Relaxed crystal structures

CsAuGeS4 (P42/mnm), relaxed in r2SCAN:
{"group": "P4_2/mnm", "cell": {"a": 9.023, "c": 11.935}, "sites": [["Cs", "4d", 0, 0.5, 0.25], ["Au", "2a", 0, 0, 0], ["Au", "2b", 0, 0, 0.5], ["Ge", "4f", 0.2504, 0.2504, 0], ["S", "8i", 0.2618, 0.0049, 0], ["S", "8j", 0.3667, 0.3667, 0.1377]]}

CsCuGeS4 (P42/mnm), relaxed in r2SCAN:
{"group": "P4_2/mnm", "cell": {"a": 8.699, "c": 12.077}, "sites": [["Cs", "4d", 0, 0.5, 0.25], ["Cu", "2a", 0, 0, 0], ["Cu", "2b", 0, 0, 0.5], ["Ge", "4f", 0.2503, 0.2503, 0], ["S", "8i", 0.2565, -0.0032, 0], ["S", "8j", 0.3736, 0.3736, 0.1324]]}

Cs5CuGe2S8 (Immm), relaxed in r2SCAN:
{"group": "Immm", "cell": {"a": 10.631, "b": 7.338, "c": 14.911}, "sites": [["Cs", "2b", 0, 0.5, 0.5], ["Cs", "8m", 0.2938, 0, 0.3419], ["Cu", "2a", 0, 0, 0], ["Ge", "4i", 0, 0, 0.2134], ["S", "8m", 0.1496, 0, 0.1045], ["S", "8l", 0, 0.2463, 0.2933]]}

Cs3GeTeS3 (C2/m), relaxed in r2SCAN:
{"group": "C2/m", "cell": {"a": 13.305, "b": 6.953, "c": 14.951, "beta": 105.17}, "sites": [["Cs", "4i", 0.245, 0.5, 0.0805], ["Cs", "4i", 0.9855, 0.5, 0.2642], ["Cs", "4i", 0.2246, 0, 0.3935], ["Ge", "4i", 0.0629, 0, 0.1063], ["S", "4g", 0, 0.2393, 0], ["S", "4i", 0.2319, 0, 0.1491], ["S", "4i", -0.006, 0, 0.2211], ["Te", "4h", 0, 0.2023, 0.5]]}

Cs4CuAu3Ge4S16 (Cmmm), relaxed in r2SCAN:
{"group": "Cmmm", "cell": {"a": 12.529, "b": 12.77, "c": 11.94}, "sites": [["Cs", "8m", 0.25, 0.25, 0.2469], ["Cu", "2a", 0, 0, 0], ["Au", "2b", 0.5, 0, 0], ["Au", "2c", 0.5, 0, 0.5], ["Au", "2d", 0, 0, 0.5], ["Ge", "4g", 0.2455, 0, 0], ["Ge", "4j", 0, 0.2497, 0.5], ["S", "8p", 0.1243, 0.1251, 0], ["S", "8o", 0.3643, 0, 0.1376], ["S", "8n", 0, 0.1332, 0.3625], ["S", "8q", 0.1308, 0.3666, 0.5]]}

Cs3GeTeS3 (C2/m), relaxed in r2SCAN:
{"group": "C2/m", "cell": {"a": 13.171, "b": 7.14, "c": 14.656, "beta": 102.18}, "sites": [["Cs", "4i", 0.2404, 0.5, 0.082], ["Cs", "4i", 0.9804, 0.5, 0.2501], ["Cs", "4i", 0.2082, 0, 0.3964], ["Ge", "4i", 0.0581, 0, 0.1073], ["S", "4g", 0, 0.2337, 0], ["S", "4i", 0.2262, 0, 0.1483], ["S", "4i", 0.9824, 0, 0.2233], ["Te", "4h", 0, 0.3045, 0.5]]}

Cs5Ge2TeS6 (C2/m), relaxed in r2SCAN:
{"group": "C2/m", "cell": {"a": 13.514, "b": 7.191, "c": 24.156, "beta": 111.4}, "sites": [["Cs", "4i", 0.1727, 0.5, 0.2461], ["Cs", "4i", 0.6506, 0.5, 0.1263], ["Cs", "4i", 0.9327, 0.5, 0.3407], ["Cs", "4i", 0.8916, 0.5, 0.0507], ["Cs", "4i", 0.192, 0, 0.4369], ["Ge", "4i", 0.9943, 0, 0.2537], ["Ge", "4i", 0.8339, 0, 0.1195], ["S", "8j", 0.9172, 0.233, 0.1859], ["S", "4i", 0.1655, 0, 0.2788], ["S", "4i", 0.665, 0, 0.1019], ["S", "4i", 0.9417, 0, 0.3274], ["S", "4i", 0.8791, 0, 0.0427], ["Te", "4h", 0, 0.3057, 0.5]]}

Cs10Ge4MoS16 (Cm), relaxed in r2SCAN:
{"group": "Cm", "cell": {"a": 13.884, "b": 7.206, "c": 23.606, "beta": 107.91}, "sites": [["Cs", "2a", 0.1193, 0.5, 0.233], ["Cs", "2a", 0.8221, 0.5, 0.7342], ["Cs", "2a", 0.5986, 0.5, 0.1013], ["Cs", "2a", 0.3418, 0.5, 0.8681], ["Cs", "2a", 0.8462, 0.5, 0.3072], ["Cs", "2a", 0.0858, 0.5, 0.6652], ["Cs", "2a", 0.858, 0.5, 0.0364], ["Cs", "2a", 0.0827, 0.5, 0.9319], ["Cs", "2a", 0.0526, 0, 0.4519], ["Cs", "2a", 0.8085, 0, 0.5628], ["Ge", "2a", 0.9333, 0, 0.2338], ["Ge", "2a", 0.0084, 0, 0.733], ["Ge", "2a", 0.7832, 0, 0.1021], ["Ge", "2a", 0.1575, 0, 0.865], ["S", "4b", 0.8569, 0.2332, 0.1678], ["S", "4b", 0.0834, 0.233, 0.7986], ["S", "2a", 0.0947, 0, 0.2507], ["S", "2a", 0.846, 0, 0.7171], ["S", "2a", 0.6205, 0, 0.0845], ["S", "2a", 0.3198, 0, 0.8823], ["S", "2a", 0.8793, 0, 0.3099], ["S", "2a", 0.06, 0, 0.6557], ["S", "2a", 0.8361, 0, 0.025], ["S", "2a", 0.1037, 0, 0.9415], ["Mo", "2a", 0.3725, 0, 0.4874], ["S", "2a", 0.3315, 0, 0.5707], ["S", "2a", 0.5381, 0, 0.506], ["S", "4b", 0.3084, 0.2446, 0.4354]]}

Cs5Ge2TeS6 (P-1), relaxed in r2SCAN:
{"group": "P-1", "cell": {"a": 7.96, "b": 7.379, "c": 20.824, "alpha": 80, "beta": 80.35, "gamma": 60.69}, "sites": [["Cs", "2i", -0.0419, 0.4019, 0.2772], ["Cs", "2i", 0.0951, 0.8888, 0.1274], ["Cs", "2i", 0.3506, 0.6665, 0.3403], ["Cs", "2i", 0.7088, 0.6177, 0.0567], ["Cs", "2i", 0.7689, 0.9356, 0.4658], ["Ge", "2i", 0.5943, 0.0787, 0.2739], ["Ge", "2i", 0.4716, 0.2026, 0.1286], ["S", "2i", 0.5278, 0.3714, 0.1992], ["S", "2i", 0.5494, 0.9052, 0.2015], ["S", "2i", 0.8947, 0.9268, 0.2935], ["S", "2i", 0.168, 0.3568, 0.113], ["S", "2i", 0.3825, 0.1462, 0.3577], ["S", "2i", 0.6776, 0.1401, 0.0427], ["Te", "2i", 0.6829, 0.4755, 0.4754]]}

Cs5Ge2TeS6 (P21/c), relaxed in r2SCAN:
{"group": "P2_1/a", "cell": {"a": 13.872, "b": 7.375, "c": 20.978, "beta": 103.51}, "sites": [["Cs", "4e", 0.1144, 0.4913, 0.2767], ["Cs", "4e", 0.1113, -0.0033, 0.128], ["Cs", "4e", 0.3425, 0.0054, 0.341], ["Cs", "4e", 0.3822, 0.0023, 0.0568], ["Cs", "4e", 0.6167, 0.5723, 0.4663], ["Ge", "4e", 0.4319, 0.5065, 0.2745], ["Ge", "4e", 0.2994, 0.5016, 0.1288], ["S", "4e", 0.3669, 0.7313, 0.1999], ["S", "4e", 0.3692, 0.2767, 0.2015], ["S", "4e", 0.5922, 0.5102, 0.2943], ["S", "4e", 0.1395, 0.4978, 0.1128], ["S", "4e", 0.3668, 0.512, 0.358], ["S", "4e", 0.3603, 0.5012, 0.043], ["Te", "4e", 0.5761, 0.0689, 0.4741]]}
